Relaxed structures from a DFT study of CH3NC(CH3)N adsorbed on Sc/Si-terminated ScSi(010) (axes c < a < b)

They can include metastable forms and reference structures, such as a clean host or a free molecule. Learned potentials proposed many of the starting structures, and made any amorphous part.

A slab (C3H6N2Sc32Si32), relaxed in rev-vdW-DF2 with the first 32 atoms held:
75
Lattice="10.8048 0 0 -0.896 10.7675 0 0 0 25" pbc="T T F"
Sc 0.619 0.673 6
Sc 6.022 0.673 6
Sc 3.096 3.365 6
Sc 8.499 3.365 6
Sc 0.171 6.057 6
Sc 5.574 6.057 6
Sc 2.648 8.749 6
Sc 8.051 8.749 6
Si 3.321 0.673 6.562
Si 8.723 0.673 6.562
Si 0.395 3.365 6.562
Si 5.798 3.365 6.562
Si 2.873 6.057 6.562
Si 8.275 6.057 6.562
Si -0.053 8.749 6.562
Si 5.35 8.749 6.562
Si 4.559 2.019 8.182
Si 9.961 2.019 8.182
Si 1.634 4.711 8.182
Si 7.036 4.711 8.182
Si 4.111 7.403 8.182
Si 9.514 7.403 8.182
Si 1.186 10.095 8.182
Si 6.588 10.095 8.182
Sc 1.858 2.019 8.744
Sc 7.26 2.019 8.744
Sc 4.335 4.711 8.744
Sc 9.738 4.711 8.744
Sc 1.41 7.403 8.744
Sc 6.812 7.403 8.744
Sc 3.887 10.095 8.744
Sc 9.289 10.095 8.744
Sc 4.56 2.02 10.938
Sc 9.962 2.016 10.932
Sc 1.646 4.697 10.922
Sc 4.106 7.404 10.932
Sc 6.572 10.106 10.921
Sc 7.045 4.72 10.953
Sc 9.51 7.4 10.95
Sc 1.173 10.081 10.954
Si 1.855 1.999 11.501
Si 7.262 2.034 11.503
Si 4.35 4.713 11.502
Si 9.742 4.702 11.5
Si 1.411 7.398 11.498
Si 6.803 7.406 11.5
Si 3.867 10.091 11.502
Si 9.283 10.096 11.498
Si 0.232 6.006 13.074
Si 7.992 8.804 13.072
Si 0.615 0.643 13.157
Si 6.01 0.682 13.16
Si 3.107 3.354 13.159
Si 8.504 3.388 13.164
Si 5.596 6.064 13.164
Si 2.614 8.741 13.16
Sc 3.312 0.664 13.591
Sc 8.71 0.689 13.575
Sc 0.41 3.341 13.574
Sc 5.804 3.372 13.595
Sc 2.89 6.044 13.574
Sc 5.323 8.761 13.574
Sc 8.4 6.194 13.809
Sc -0.192 8.607 13.864
N 9.213 7.089 15.369
N -0.15 8.766 15.982
C 9.789 7.775 16.323
H 1.116 10.341 16.494
C 0.513 9.562 16.99
H 1.201 8.969 17.623
H -0.195 10.082 17.663
H 8.793 6.64 17.844
C 9.496 7.477 17.778
H -0.386 7.221 18.324
H 9.06 8.356 18.279

A slab (C3H6N2Sc32Si32), relaxed in rev-vdW-DF2 with the first 32 atoms held:
75
Lattice="10.8048 0 0 -0.896 10.7675 0 0 0 25" pbc="T T F"
Sc 0.619 0.673 6
Sc 6.022 0.673 6
Sc 3.096 3.365 6
Sc 8.499 3.365 6
Sc 0.171 6.057 6
Sc 5.574 6.057 6
Sc 2.648 8.749 6
Sc 8.051 8.749 6
Si 3.321 0.673 6.562
Si 8.723 0.673 6.562
Si 0.395 3.365 6.562
Si 5.798 3.365 6.562
Si 2.873 6.057 6.562
Si 8.275 6.057 6.562
Si -0.053 8.749 6.562
Si 5.35 8.749 6.562
Si 4.559 2.019 8.182
Si 9.961 2.019 8.182
Si 1.634 4.711 8.182
Si 7.036 4.711 8.182
Si 4.111 7.403 8.182
Si 9.514 7.403 8.182
Si 1.186 10.095 8.182
Si 6.588 10.095 8.182
Sc 1.858 2.019 8.744
Sc 7.26 2.019 8.744
Sc 4.335 4.711 8.744
Sc 9.738 4.711 8.744
Sc 1.41 7.403 8.744
Sc 6.812 7.403 8.744
Sc 3.887 10.095 8.744
Sc 9.289 10.095 8.744
Sc 4.567 2.028 10.931
Sc 7.007 4.697 10.931
Sc 4.117 7.405 10.938
Sc 1.201 10.117 10.929
Sc 6.616 10.085 10.941
Sc 9.974 2.011 10.954
Sc 1.611 4.728 10.978
Sc 9.513 7.401 10.959
Si 9.682 4.672 11.428
Si 1.861 2.027 11.507
Si 7.275 2.01 11.503
Si 4.32 4.723 11.503
Si 1.407 7.419 11.484
Si 6.805 7.397 11.508
Si 3.909 10.098 11.469
Si 9.314 10.097 11.527
Si 3.144 3.336 13.101
Si 0.063 6.051 13.055
Si 2.705 8.778 13.098
Si 0.638 0.703 13.195
Si 6.041 0.66 13.153
Si 8.526 3.363 13.159
Si 5.522 6.047 13.18
Si 8.065 8.749 13.186
Sc 3.35 0.666 13.565
Sc 8.73 0.677 13.593
Sc 5.815 3.346 13.575
Sc 8.228 6.041 13.559
Sc 5.354 8.742 13.588
Sc 0.479 3.492 13.707
Sc 2.707 6.003 13.709
Sc 0.013 8.722 13.651
N 0.773 6.944 14.646
N 1.33 4.812 15.386
C 1.113 6.138 15.655
H 1.842 2.913 16.115
C 1.775 3.951 16.484
H 2.783 4.213 16.855
H 1.138 7.775 17.035
C 1.177 6.68 17.059
H 1.075 3.964 17.337
H 0.317 6.308 17.647
H 2.091 6.369 17.586

A slab (C3H6N2Sc32Si32), relaxed in rev-vdW-DF2 with the first 32 atoms held:
75
Lattice="10.8048 0 0 -0.896 10.7675 0 0 0 25" pbc="T T F"
Sc 0.619 0.673 6
Sc 6.022 0.673 6
Sc 3.096 3.365 6
Sc 8.499 3.365 6
Sc 0.171 6.057 6
Sc 5.574 6.057 6
Sc 2.648 8.749 6
Sc 8.051 8.749 6
Si 3.321 0.673 6.562
Si 8.723 0.673 6.562
Si 0.395 3.365 6.562
Si 5.798 3.365 6.562
Si 2.873 6.057 6.562
Si 8.275 6.057 6.562
Si -0.053 8.749 6.562
Si 5.35 8.749 6.562
Si 4.559 2.019 8.182
Si 9.961 2.019 8.182
Si 1.634 4.711 8.182
Si 7.036 4.711 8.182
Si 4.111 7.403 8.182
Si 9.514 7.403 8.182
Si 1.186 10.095 8.182
Si 6.588 10.095 8.182
Sc 1.858 2.019 8.744
Sc 7.26 2.019 8.744
Sc 4.335 4.711 8.744
Sc 9.738 4.711 8.744
Sc 1.41 7.403 8.744
Sc 6.812 7.403 8.744
Sc 3.887 10.095 8.744
Sc 9.289 10.095 8.744
Sc 4.538 2.002 10.929
Sc 4.123 7.376 10.941
Sc 9.524 7.433 10.931
Sc 1.177 10.086 10.931
Sc 6.586 10.088 10.937
Sc 9.942 2.04 10.978
Sc 1.643 4.699 10.954
Sc 7.038 4.711 10.96
Si 9.772 4.769 11.428
Si 1.85 2.014 11.507
Si 7.244 2.021 11.485
Si 4.335 4.686 11.527
Si 1.42 7.388 11.503
Si 6.817 7.41 11.508
Si 3.885 10.072 11.469
Si 9.276 10.108 11.502
Si 0.651 0.627 13.101
Si 5.996 0.613 13.098
Si 8.495 3.473 13.057
Si 3.068 3.344 13.194
Si 0.175 6.03 13.159
Si 5.575 6.042 13.186
Si 2.662 8.73 13.154
Si 8.056 8.801 13.18
Sc 3.329 0.644 13.565
Sc 2.869 6.049 13.593
Sc 8.286 6.105 13.559
Sc -0.033 8.732 13.575
Sc 5.356 8.744 13.588
Sc 8.762 0.841 13.708
Sc 0.276 3.271 13.707
Sc 5.83 3.3 13.651
N 7.664 2.691 14.649
N 9.835 2.316 15.386
C 8.497 2.423 15.657
H 0.97 1.982 16.114
C -0.069 1.956 16.484
H 10.567 0.93 16.86
H 6.87 2.263 17.04
C 7.964 2.313 17.062
H -0.145 2.656 17.333
H 8.35 1.427 17.587
H 8.265 3.199 17.652

A slab (C3H6N2Sc32Si32), relaxed in rev-vdW-DF2 with the first 32 atoms held:
75
Lattice="10.8048 0 0 -0.896 10.7675 0 0 0 25" pbc="T T F"
Sc 0.619 0.673 6
Sc 6.022 0.673 6
Sc 3.096 3.365 6
Sc 8.499 3.365 6
Sc 0.171 6.057 6
Sc 5.574 6.057 6
Sc 2.648 8.749 6
Sc 8.051 8.749 6
Si 3.321 0.673 6.562
Si 8.723 0.673 6.562
Si 0.395 3.365 6.562
Si 5.798 3.365 6.562
Si 2.873 6.057 6.562
Si 8.275 6.057 6.562
Si -0.053 8.749 6.562
Si 5.35 8.749 6.562
Si 4.559 2.019 8.182
Si 9.961 2.019 8.182
Si 1.634 4.711 8.182
Si 7.036 4.711 8.182
Si 4.111 7.403 8.182
Si 9.514 7.403 8.182
Si 1.186 10.095 8.182
Si 6.588 10.095 8.182
Sc 1.858 2.019 8.744
Sc 7.26 2.019 8.744
Sc 4.335 4.711 8.744
Sc 9.738 4.711 8.744
Sc 1.41 7.403 8.744
Sc 6.812 7.403 8.744
Sc 3.887 10.095 8.744
Sc 9.289 10.095 8.744
Sc 4.547 2.011 10.937
Sc 9.937 2.019 10.935
Sc 1.624 4.7 10.93
Sc 7.043 4.724 10.937
Sc 4.121 7.413 10.93
Sc 9.537 7.404 10.937
Sc 1.187 10.071 10.937
Sc 6.586 10.119 10.935
Si 1.843 2.008 11.463
Si 7.243 2.035 11.527
Si 4.333 4.713 11.531
Si 9.738 4.712 11.507
Si 1.429 7.385 11.526
Si 6.822 7.419 11.463
Si 3.886 10.094 11.507
Si 9.288 10.095 11.487
Si 0.617 0.673 13.146
Si 3.036 3.306 13.09
Si 5.627 6.122 13.091
Si 8.05 8.751 13.146
Si 6.016 0.68 13.168
Si 8.491 3.37 13.168
Si 0.186 6.055 13.17
Si 2.651 8.734 13.17
Sc 3.312 0.667 13.58
Sc 8.732 0.665 13.579
Sc 0.395 3.361 13.578
Sc 8.28 6.066 13.58
Sc 5.353 8.75 13.578
Sc -0.062 8.757 13.576
Sc 5.722 3.434 13.762
Sc 2.939 5.995 13.768
N 4.817 4.264 15.295
N 3.168 5.778 15.88
C 4.136 4.888 16.221
H 1.687 7.136 16.449
C 2.419 6.465 16.923
H 1.859 5.768 17.573
H 3.065 7.083 17.573
C 4.433 4.612 17.681
H 5.238 3.873 17.754
H 3.541 4.228 18.202
H 4.74 5.532 18.205

A slab (C3H6N2Sc32Si32), relaxed in rev-vdW-DF2 with the first 32 atoms held:
75
Lattice="10.8048 0 0 -0.896 10.7675 0 0 0 25" pbc="T T F"
Sc 0.619 0.673 6
Sc 6.022 0.673 6
Sc 3.096 3.365 6
Sc 8.499 3.365 6
Sc 0.171 6.057 6
Sc 5.574 6.057 6
Sc 2.648 8.749 6
Sc 8.051 8.749 6
Si 3.321 0.673 6.562
Si 8.723 0.673 6.562
Si 0.395 3.365 6.562
Si 5.798 3.365 6.562
Si 2.873 6.057 6.562
Si 8.275 6.057 6.562
Si -0.053 8.749 6.562
Si 5.35 8.749 6.562
Si 4.559 2.019 8.182
Si 9.961 2.019 8.182
Si 1.634 4.711 8.182
Si 7.036 4.711 8.182
Si 4.111 7.403 8.182
Si 9.514 7.403 8.182
Si 1.186 10.095 8.182
Si 6.588 10.095 8.182
Sc 1.858 2.019 8.744
Sc 7.26 2.019 8.744
Sc 4.335 4.711 8.744
Sc 9.738 4.711 8.744
Sc 1.41 7.403 8.744
Sc 6.812 7.403 8.744
Sc 3.887 10.095 8.744
Sc 9.289 10.095 8.744
Sc 4.537 2.017 10.946
Sc 9.984 1.999 10.934
Sc 7.015 4.73 10.913
Sc 4.109 7.404 10.939
Sc 9.514 7.425 10.946
Sc 1.196 10.085 10.938
Sc 1.646 4.703 10.951
Sc 6.597 10.083 10.95
Si 1.867 2.017 11.5
Si 7.203 1.982 11.466
Si 4.321 4.706 11.502
Si 9.77 4.771 11.466
Si 1.408 7.391 11.505
Si 6.816 7.417 11.502
Si 3.899 10.098 11.505
Si 9.292 10.086 11.499
Si 8.476 3.387 12.833
Si 0.671 0.625 13.106
Si 5.541 6.087 13.116
Si 6.05 0.693 13.203
Si 3.084 3.357 13.199
Si 0.154 6.026 13.203
Si 2.655 8.743 13.167
Si 8.057 8.762 13.198
Sc 3.343 0.669 13.585
Sc 8.817 0.751 13.64
Sc 0.324 3.264 13.641
Sc 5.864 3.432 13.61
Sc 2.86 6.048 13.588
Sc 8.213 5.986 13.61
Sc -0.047 8.727 13.585
Sc 5.357 8.762 13.588
N 7.934 3.885 14.549
N 9.558 2.402 15.358
C 8.569 3.294 15.574
H 0.173 1.107 16.184
C 10.202 1.801 16.537
H 7.328 4.396 16.933
C 8.14 3.661 16.97
H 9.491 1.23 17.161
H -0.12 2.556 17.183
H 7.796 2.771 17.521
H 8.984 4.084 17.539
